Relaxed surfaces of Te3BiSn (R3m)

Miller indices refer to the conventional cell with roughly a = 4.3 Å, c = 30.1 Å. A slab's termination, or an adsorbate's site, needn't be the most stable one. Unless it was free, the lattice is the bulk crystal's, which may come from another functional.

A (0001) slab (1 Bi, 1 Sn and 3 Te atoms), relaxed in RPBE with the first atom held:
5
Lattice="4.2907 0 0 -2.1453 3.7158 0 0 0 22.103" pbc="T T F"
Te 0 2.477 10.945
Te 0 0 7.185
Sn 2.145 1.239 8.866
Bi 0 0 13.102
Te 2.145 1.239 14.928

A (0001) slab with CO added as an adsorbate (3 Bi, 1 C, 1 O, 3 Sn and 9 Te atoms), relaxed in RPBE with the first 9 atoms held:
17
Lattice="0 7.4317 0 -6.436 3.7158 0 0 0 22.103" pbc="T T F"
Te 0 0 5.935
Te -2.145 3.716 5.935
Te -4.291 7.432 5.935
Sn -2.145 1.239 7.616
Sn -4.291 4.954 7.616
Sn 0 4.954 7.616
Te -4.291 2.477 9.695
Te 0 2.477 9.695
Te -2.145 6.193 9.695
Bi -2.146 3.716 11.851
Bi -4.291 7.431 11.855
Bi 0 7.43 11.861
Te -4.29 4.954 13.682
Te -0.001 4.952 13.682
Te -2.147 8.67 13.681
C -4.396 4.953 18.429
O -3.475 4.591 18.995

A (0001) slab with CO2H added as an adsorbate (3 Bi, 1 C, 1 H, 2 O, 3 Sn and 9 Te atoms), relaxed in RPBE with the first 9 atoms held:
19
Lattice="0 7.4317 0 -6.436 3.7158 0 0 0 22.103" pbc="T T F"
Te -2.145 1.239 5.925
Te -4.291 4.954 5.925
Te 0 4.954 5.925
Bi 0 0 7.751
Bi -2.145 3.716 7.751
Bi -4.291 7.432 7.751
Te -4.291 2.477 9.907
Te 0 2.477 9.907
Te -2.145 6.193 9.907
Sn -2.296 1.353 11.942
Sn -0.017 4.798 12.001
Sn -4.178 5.034 12.003
Te -6.425 3.726 13.667
Te -2.17 3.733 13.762
Te -4.308 7.425 13.762
H -5.273 5.435 15.692
C -5.958 3.656 15.919
O -5.428 4.784 16.412
O -6.217 10.111 16.558

A (0001) slab with CO2H added as an adsorbate (3 Bi, 1 C, 1 H, 2 O, 3 Sn and 9 Te atoms), relaxed in RPBE with the first 9 atoms held:
19
Lattice="0 7.4317 0 -6.436 3.7158 0 0 0 22.103" pbc="T T F"
Te 0 0 5.935
Te -2.145 3.716 5.935
Te -4.291 7.432 5.935
Sn -2.145 1.239 7.616
Sn -4.291 4.954 7.616
Sn 0 4.954 7.616
Te -4.291 2.477 9.695
Te 0 2.477 9.695
Te -2.145 6.193 9.695
Bi -4.273 7.576 11.598
Bi -2.044 3.665 11.846
Bi -0.115 7.366 11.841
Te -4.285 4.956 13.709
Te -6.42 8.648 13.674
Te -2.175 8.648 13.655
H -2.244 4.704 15.705
C -4.088 4.188 15.856
O -5.026 3.731 16.441
O -2.861 4.348 16.381
